Relaxed structures: ZrNbO4F

In ZrNbO4F, one O atom in 16 (next to 1 Nb) was replaced by N, S or Cl. All runs used one cell of 28 atoms, in which the atoms and the lattice relaxed.

ZrNbO4F (P2221), relaxed in r2SCAN:
{"group": "P222_1", "cell": {"a": 4.147, "b": 6.215, "c": 7.241}, "sites": [["F", "2d", 0.5, 0.4361, 0.25], ["Nb", "2a", 0.095, 0, 0.5], ["O", "2a", 0.4808, 0, 0], ["O", "2c", 0, 0.1103, 0.25], ["O", "4e", 0.0151, 0.3096, 0.5555], ["Zr", "2c", 0, 0.4548, 0.25]]}

ZrNbO4F (P2221), relaxed in PBEsol:
{"group": "P222_1", "cell": {"a": 4.128, "b": 6.193, "c": 7.221}, "sites": [["F", "2d", 0.5, 0.4361, 0.25], ["Nb", "2a", 0.0943, 0, 0.5], ["O", "2a", 0.4781, 0, 0], ["O", "2c", 0, 0.1101, 0.25], ["O", "4e", 0.0153, 0.3101, 0.5554], ["Zr", "2c", 0, 0.4533, 0.25]]}

ZrNbO4F (P2221), relaxed in r2SCAN+D3(BJ)-ATM:
{"group": "P222_1", "cell": {"a": 4.138, "b": 6.208, "c": 7.226}, "sites": [["F", "2d", 0.5, 0.4356, 0.25], ["Nb", "2a", 0.0957, 0, 0.5], ["O", "2a", 0.4792, 0, 0], ["O", "2c", 0, 0.1101, 0.25], ["O", "4e", 0.0155, 0.3097, 0.5553], ["Zr", "2c", 0, 0.4544, 0.25]]}

N substituting for O (next to 1 Nb) in ZrNbO4F (P2221), 1 in 16, spin-polarized, relaxed in r2SCAN:
28
Lattice="-4.1509 6.2114 0.0183 -4.1509 -6.2114 -0.0183 4.1509 0.0216 7.2748" pbc="T T T"
N -6.328 0 0
Nb -4.451 0 0
O -2.133 0 0
Nb -0.353 0 0
O -4.258 -1.908 0.422
O -4.174 4.279 0.399
F -2.086 -3.49 1.774
Zr -4.161 -3.396 1.837
O -4.08 0.722 1.829
O -0.071 0.696 1.84
Zr -4.162 2.839 1.836
F -2.082 2.758 1.853
O -4.061 -1.916 3.24
O 0.022 -1.915 3.221
O -6.154 -0.007 3.564
Nb -3.761 0.019 3.638
Nb 0.39 0.002 3.636
O -2.004 0.029 3.711
O 0.09 1.938 4.035
O -4.129 1.936 4.054
Zr -0.011 -2.817 5.439
O -4.221 -0.674 5.435
O 0.071 -0.701 5.446
Zr -0.01 3.417 5.438
F -2.082 3.475 5.44
F -2.086 -2.7 5.483
O -0.023 -4.258 6.876
O -0.107 1.93 6.853

N substituting for O (next to 1 Nb) in ZrNbO4F (P2221), 1 in 16, spin-polarized, relaxed in PBEsol:
28
Lattice="-4.1301 6.1908 0.0197 -4.1301 -6.1908 -0.0197 4.1301 0.0231 7.2554" pbc="T T T"
N -6.31 0 0
Nb -4.436 0 0
O -2.129 0 0
Nb -0.342 0 0
O -4.251 -1.907 0.423
O -4.138 4.265 0.399
F -2.074 -3.468 1.769
Zr -4.139 -3.395 1.837
O -4.062 0.719 1.823
O -0.072 0.692 1.837
F -2.071 2.745 1.848
Zr -4.139 2.82 1.833
O -4.041 -1.912 3.235
O 0.025 -1.911 3.215
O -6.113 -0.004 3.557
Nb -3.747 0.021 3.627
Nb 0.383 0.002 3.628
O -1.983 0.027 3.699
O -4.105 1.934 4.04
O 0.089 1.935 4.02
Zr -0.009 -2.797 5.422
O -4.202 -0.669 5.418
O 0.068 -0.696 5.433
Zr -0.009 3.418 5.419
F -2.071 3.469 5.427
F -2.074 -2.7 5.467
O -0.12 1.93 6.832
O -0.008 -4.241 6.856

N substituting for O (next to 1 Nb) in ZrNbO4F (P2221), 1 in 16, spin-polarized, relaxed in r2SCAN+D3(BJ)-ATM:
28
Lattice="-4.1422 6.2055 0.018 -4.1422 -6.2055 -0.018 4.1422 0.0212 7.2593" pbc="T T T"
N -6.321 0 0
Nb -4.444 0 0
O -2.135 0 0
Nb -0.355 0 0
O -4.252 -1.909 0.419
O -4.165 4.276 0.397
F -2.082 -3.493 1.767
Zr -4.152 -3.394 1.834
O -4.068 0.719 1.824
O -0.075 0.694 1.837
Zr -4.153 2.834 1.831
F -2.078 2.754 1.85
O -4.047 -1.915 3.234
O 0.02 -1.913 3.214
O -6.135 -0.01 3.55
Nb -3.75 0.02 3.632
Nb 0.392 0.001 3.628
O -1.993 0.031 3.709
O -4.122 1.934 4.045
O 0.095 1.936 4.025
Zr -0.011 -2.812 5.429
O -4.218 -0.673 5.422
O 0.074 -0.698 5.435
Zr -0.01 3.415 5.426
F -2.078 3.472 5.427
F -2.082 -2.692 5.474
O -0.109 1.93 6.84
O -0.023 -4.255 6.863

S substituting for O (next to 1 Nb) in ZrNbO4F (P2221), 1 in 16, relaxed in r2SCAN:
28
Lattice="-4.2697 6.2037 0.0169 -4.2697 -6.2037 -0.0169 4.2697 0.0199 7.2582" pbc="T T T"
S -6.513 0 0
Nb -4.334 0 0
O -2.286 0 0
Nb -0.517 0 0
O -4.128 -1.955 0.384
O -4.514 4.287 0.436
Zr -4.285 -3.364 1.818
O -4.098 0.706 1.839
O -0.17 0.7 1.825
Zr -4.292 2.828 1.836
F -2.143 2.865 1.824
F -2.145 -3.536 1.861
O -4.192 -1.904 3.224
O 0.033 -1.908 3.219
O -6.366 0.026 3.476
Nb 0.43 0.006 3.595
Nb -3.84 0.013 3.663
O -2.097 -0.006 3.782
O -4.237 1.928 4.039
O 0.077 1.923 4.034
Zr -0.022 -2.808 5.422
F -2.145 -2.648 5.38
O -4.44 -0.68 5.433
O 0.172 -0.686 5.419
Zr -0.015 3.384 5.44
F -2.143 3.358 5.451
O -0.245 -4.268 6.822
O 0.141 1.975 6.874

S substituting for O (next to 1 Nb) in ZrNbO4F (P2221), 1 in 16, relaxed in PBEsol:
28
Lattice="-4.2486 6.1826 0.0153 -4.2486 -6.1826 -0.0153 4.2486 0.0179 7.2365" pbc="T T T"
S -6.495 0 0
Nb -4.315 0 0
O -2.284 0 0
Nb -0.508 0 0
O -4.12 -1.955 0.373
O -4.483 4.276 0.443
F -2.134 -3.528 1.845
Zr -4.263 -3.359 1.809
O -4.079 0.695 1.835
O -0.173 0.7 1.821
Zr -4.269 2.804 1.832
F -2.132 2.854 1.816
O -4.165 -1.9 3.21
O 0.031 -1.906 3.215
O -6.323 0.022 3.463
Nb 0.425 0.006 3.582
Nb -3.824 0.012 3.655
O -2.075 -0.004 3.774
O -4.217 1.924 4.021
O 0.084 1.918 4.027
Zr -0.021 -2.786 5.404
F -2.134 -2.636 5.376
O -4.422 -0.683 5.415
O 0.17 -0.677 5.401
F -2.132 3.346 5.436
Zr -0.015 3.377 5.427
O -0.234 -4.258 6.793
O 0.128 1.973 6.864

S substituting for O (next to 1 Nb) in ZrNbO4F (P2221), 1 in 16, relaxed in r2SCAN+D3(BJ)-ATM:
28
Lattice="-4.2609 6.1959 0.0165 -4.2609 -6.1959 -0.0165 4.2609 0.0194 7.2419" pbc="T T T"
S -6.505 0 0
Nb -4.328 0 0
O -2.285 0 0
Nb -0.518 0 0
O -4.119 -1.954 0.379
O -4.509 4.281 0.434
Zr -4.277 -3.362 1.812
O -4.086 0.702 1.836
O -0.175 0.699 1.823
Zr -4.284 2.82 1.832
F -2.14 2.865 1.82
F -2.142 -3.536 1.856
O -4.18 -1.901 3.216
O 0.032 -1.906 3.213
O -6.345 0.025 3.463
Nb 0.434 0.006 3.585
Nb -3.827 0.013 3.656
O -2.084 -0.005 3.779
O -4.228 1.925 4.029
O 0.081 1.921 4.026
Zr -0.023 -2.801 5.41
F -2.142 -2.641 5.369
O -4.436 -0.679 5.419
O 0.175 -0.682 5.406
F -2.14 3.351 5.439
Zr -0.016 3.381 5.429
O -0.248 -4.262 6.808
O 0.141 1.973 6.863

Cl substituting for O (next to 1 Nb) in ZrNbO4F (P2221), 1 in 16, spin-polarized, relaxed in r2SCAN:
28
Lattice="-4.2684 6.2095 0.0182 -4.2684 -6.2095 -0.0182 4.2684 0.0213 7.2986" pbc="T T T"
Cl -6.446 0 0
Nb -4.037 0 0
O -2.181 0 0
Nb -0.336 0 0
O -4.174 -1.931 0.408
O -4.465 4.278 0.426
F -2.177 -3.523 1.834
Zr -4.318 -3.366 1.833
O -4.167 0.714 1.844
O -0.129 0.707 1.84
Zr -4.327 2.839 1.848
F -2.174 2.836 1.823
O -4.23 -1.905 3.238
O -0.006 -1.906 3.227
O -6.401 0.018 3.546
Nb 0.386 0.008 3.627
Nb -3.883 0.013 3.671
O -2.132 0.004 3.752
O -4.275 1.927 4.072
O 0.038 1.926 4.061
F -2.177 -2.666 5.447
Zr -0.059 -2.817 5.451
O -4.398 -0.685 5.459
O 0.101 -0.692 5.455
F -2.174 3.395 5.494
Zr -0.05 3.387 5.466
O -0.197 -4.257 6.873
O 0.094 1.952 6.891

Cl substituting for O (next to 1 Nb) in ZrNbO4F (P2221), 1 in 16, spin-polarized, relaxed in PBEsol:
28
Lattice="-4.2451 6.1881 0.0152 -4.2451 -6.1881 -0.0152 4.2451 0.0178 7.2801" pbc="T T T"
Cl -6.413 0 0
Nb -4.026 0 0
O -2.171 0 0
Nb -0.327 0 0
O -4.161 -1.925 0.412
O -4.434 4.261 0.423
F -2.164 -3.513 1.825
Zr -4.293 -3.366 1.83
O -4.151 0.708 1.837
O -0.124 0.698 1.834
Zr -4.301 2.82 1.842
F -2.162 2.818 1.817
O -4.207 -1.903 3.232
O -0.006 -1.904 3.221
O -6.356 0.014 3.542
Nb 0.378 0.007 3.62
Nb -3.867 0.011 3.66
O -2.111 0.003 3.738
O 0.038 1.921 4.048
O -4.252 1.921 4.059
Zr -0.056 -2.802 5.438
F -2.164 -2.657 5.44
O -4.369 -0.68 5.446
O 0.094 -0.69 5.443
Zr -0.048 3.384 5.45
F -2.162 3.388 5.478
O -0.189 -4.243 6.857
O 0.084 1.942 6.868

Cl substituting for O (next to 1 Nb) in ZrNbO4F (P2221), 1 in 16, spin-polarized, relaxed in r2SCAN+D3(BJ)-ATM:
28
Lattice="-4.2603 6.2029 0.0189 -4.2603 -6.2029 -0.0189 4.2603 0.0221 7.283" pbc="T T T"
Cl -6.435 0 0
Nb -4.031 0 0
O -2.178 0 0
Nb -0.335 0 0
O -4.168 -1.93 0.403
O -4.457 4.273 0.423
F -2.174 -3.523 1.827
Zr -4.311 -3.365 1.829
O -4.161 0.711 1.841
O -0.135 0.706 1.838
Zr -4.32 2.833 1.844
F -2.171 2.834 1.821
O -4.218 -1.903 3.231
O -0.007 -1.904 3.221
O -6.382 0.016 3.534
Nb 0.389 0.008 3.618
Nb -3.871 0.014 3.665
O -2.121 0.006 3.749
O -4.267 1.926 4.062
O 0.043 1.925 4.052
Zr -0.059 -2.811 5.439
F -2.174 -2.658 5.437
O -4.396 -0.684 5.445
O 0.099 -0.689 5.442
F -2.171 3.391 5.481
Zr -0.05 3.387 5.454
O -0.196 -4.251 6.86
O 0.092 1.952 6.88
